Relaxed structures: P-62m Pd2Si(0001) on Pm-3m LaSn3(111)

1 cell of Pd2Si(0001) on 1 of LaSn3(111), with [11-20] along [10-1]; the film is strained by +4.6% and +4.6% in the plane and −8.9% along its normal. The learned potential PET-MAD placed the film on the substrate, for up to three pairs of terminations. DFT then relaxed up to 6 Å on each side of the interface, with the rest of the substrate held and the rest of the film rigid, and the same atoms of each slab alone.

The interface (5 La, 24 Pd, 12 Si and 15 Sn atoms), relaxed in r2SCAN+rVV10:
56
Lattice="6.7616 0 0 -3.3808 5.8557 0 0 0 38.4" pbc="T T F"
Sn 1.843 1.067 7.045
Sn 4.906 1.071 7.054
Sn 3.379 3.719 7.054
La -0.003 3.905 7.229
Sn 3.375 0.086 9.771
Sn 1.748 2.891 9.78
Sn 5 2.891 9.773
La 6.753 0 9.862
Sn 0 1.952 12.531
La 3.381 1.952 12.531
Sn -1.69 4.88 12.531
Sn 1.69 4.88 12.531
Sn 1.692 0.994 15.241
Sn 5.073 0.97 15.177
Sn 3.385 3.899 15.202
La 0.013 3.923 15.312
La 6.681 0.006 17.811
Sn 4.895 2.847 17.947
Sn 3.218 0.032 18.326
Sn 1.753 3.057 18.492
Pd 1.542 1.09 20.229
Si 5.77 1.514 20.311
Pd 4.483 3.851 20.442
Pd 1.385 5.066 20.366
Pd 0.054 3.057 21.84
Pd 3.91 1.483 21.868
Si -0.917 5.351 21.936
Si 2.478 3.459 21.98
Pd 3.354 5.798 22.088
Si 5.79 1.546 23.519
Pd 4.553 3.748 23.512
Pd 1.059 5.093 23.519
Pd 1.708 1.55 23.558
Pd 3.987 1.504 25.137
Pd -0.026 3.089 25.136
Si 2.437 3.454 25.135
Si -0.945 5.407 25.136
Pd 3.35 5.769 25.136
Pd 1.695 1.494 26.726
Si 5.819 1.502 26.726
Pd 4.505 3.791 26.726
Pd 1.108 5.078 26.727
Si 2.436 3.457 28.241
Si -0.943 5.409 28.249
Pd 3.993 1.508 28.316
Pd -0.028 3.083 28.318
Pd 3.347 5.775 28.317
Pd 1.631 1.5 29.885
Pd 4.53 3.733 29.886
Pd 1.147 5.132 29.883
Si 5.818 1.502 30.072
Si 2.436 3.456 31.151
Si -0.946 5.407 31.155
Pd 3.846 1.502 31.456
Pd 0.043 3.209 31.454
Pd 3.419 5.651 31.456

The strained slab of P-62m Pd2Si(0001) alone (24 Pd and 12 Si atoms), relaxed in r2SCAN+rVV10:
36
Lattice="6.7616 0 0 -3.3808 5.8557 0 0 0 24" pbc="T T F"
Pd 1.592 1.483 6.516
Si 5.85 1.486 6.481
Pd 4.601 3.656 6.516
Pd 1.215 5.177 6.517
Si 2.468 3.437 7.792
Si -0.913 5.388 7.8
Pd 3.941 1.486 8.016
Pd 0.045 3.137 8.011
Pd 3.419 5.686 8.016
Pd 1.702 1.481 9.645
Si 5.851 1.488 9.556
Pd 4.546 3.751 9.644
Pd 1.158 5.081 9.641
Pd 4.019 1.488 11.178
Pd 0.006 3.073 11.177
Si 2.469 3.438 11.177
Si -0.912 5.391 11.178
Pd 3.382 5.752 11.177
Pd 1.727 1.477 12.767
Si 5.851 1.486 12.767
Pd 4.537 3.774 12.768
Pd 1.141 5.062 12.768
Si 2.468 3.44 14.282
Si -0.91 5.392 14.29
Pd 4.025 1.492 14.358
Pd 0.004 3.066 14.359
Pd 3.379 5.758 14.358
Pd 1.663 1.483 15.926
Pd 4.563 3.716 15.927
Pd 1.179 5.115 15.924
Si 5.85 1.485 16.114
Si 2.469 3.439 17.192
Si -0.914 5.39 17.197
Pd 3.878 1.485 17.497
Pd 0.075 3.193 17.495
Pd 3.451 5.634 17.498

The interface (5 La, 24 Pd, 12 Si and 15 Sn atoms), relaxed in r2SCAN+rVV10:
56
Lattice="6.7616 0 0 -3.3808 5.8557 0 0 0 38.4" pbc="T T F"
Sn 1.843 1.067 7.03
Sn 4.906 1.071 7.038
Sn 3.379 3.719 7.038
La -0.003 3.905 7.214
La 6.753 0 9.846
Sn 3.375 0.086 9.755
Sn 1.748 2.891 9.764
Sn 5 2.891 9.758
Sn 0 1.952 12.515
La 3.381 1.952 12.515
Sn -1.69 4.88 12.515
Sn 1.69 4.88 12.515
Sn 5.122 1.004 15.208
Sn 3.392 3.977 15.18
Sn 1.695 0.969 15.283
La 0.033 3.908 15.261
La 3.261 5.763 17.947
Sn 3.303 0.113 17.958
Sn 4.852 2.824 17.968
Sn 1.485 2.784 18.256
Pd 2.126 0.742 20.289
Pd -0.573 2.329 20.302
Pd 2.218 4.039 20.462
Si 4.623 0.425 20.619
Si -2.097 4.288 20.619
Si 1.257 2.352 21.928
Pd -0.024 0.122 21.994
Pd 3.876 2.322 21.967
Pd -0.088 4.625 21.976
Pd 2.18 3.955 23.547
Pd 2.183 0.783 23.582
Pd -0.574 2.378 23.573
Si 4.655 0.417 23.652
Si -2.125 4.33 23.656
Pd 6.695 0.092 25.185
Si 1.263 2.372 25.184
Pd 3.901 2.363 25.184
Pd -0.05 4.66 25.184
Si 4.643 0.421 26.774
Pd 2.175 0.782 26.773
Pd -0.569 2.374 26.774
Pd 2.18 3.959 26.773
Si -2.118 4.324 26.773
Pd -0.053 0.107 28.326
Pd 3.882 2.368 28.324
Pd -0.046 4.642 28.324
Si 1.263 2.372 28.377
Pd 2.212 0.72 29.91
Pd -0.643 2.378 29.91
Pd 2.22 4.021 29.91
Si 4.644 0.422 30.111
Si -2.119 4.325 30.13
Pd 0.008 0.212 31.408
Si 1.263 2.372 31.448
Pd 3.76 2.365 31.408
Pd 0.017 4.54 31.408

The strained slab of P-62m Pd2Si(0001) alone (24 Pd and 12 Si atoms), relaxed in r2SCAN+rVV10:
36
Lattice="6.7616 0 0 -3.3808 5.8557 0 0 0 24" pbc="T T F"
Pd 2.256 0.628 6.47
Pd -0.708 2.341 6.47
Pd 2.258 4.052 6.473
Si 4.651 0.388 6.815
Si -2.114 4.293 6.82
Si 1.266 2.337 7.846
Pd -0.015 0.121 8.015
Pd 3.833 2.337 8.01
Pd -0.014 4.562 8.009
Pd 2.181 0.759 9.608
Pd -0.557 2.346 9.607
Pd 2.179 3.911 9.604
Si 4.655 0.387 9.701
Si -2.116 4.296 9.71
Pd 6.7 0.058 11.233
Si 1.268 2.338 11.232
Pd 3.906 2.329 11.233
Pd -0.045 4.626 11.233
Si 4.647 0.387 12.822
Pd 2.18 0.749 12.822
Pd -0.564 2.34 12.823
Pd 2.185 3.925 12.822
Si -2.114 4.29 12.822
Pd 6.713 0.073 14.374
Si 1.268 2.338 14.426
Pd 3.887 2.334 14.372
Pd -0.041 4.608 14.373
Pd 2.217 0.686 15.959
Pd -0.638 2.344 15.959
Pd 2.224 3.987 15.959
Si 4.649 0.388 16.16
Si -2.114 4.291 16.179
Pd 0.013 0.178 17.457
Si 1.268 2.338 17.497
Pd 3.765 2.331 17.456
Pd 0.022 4.506 17.457
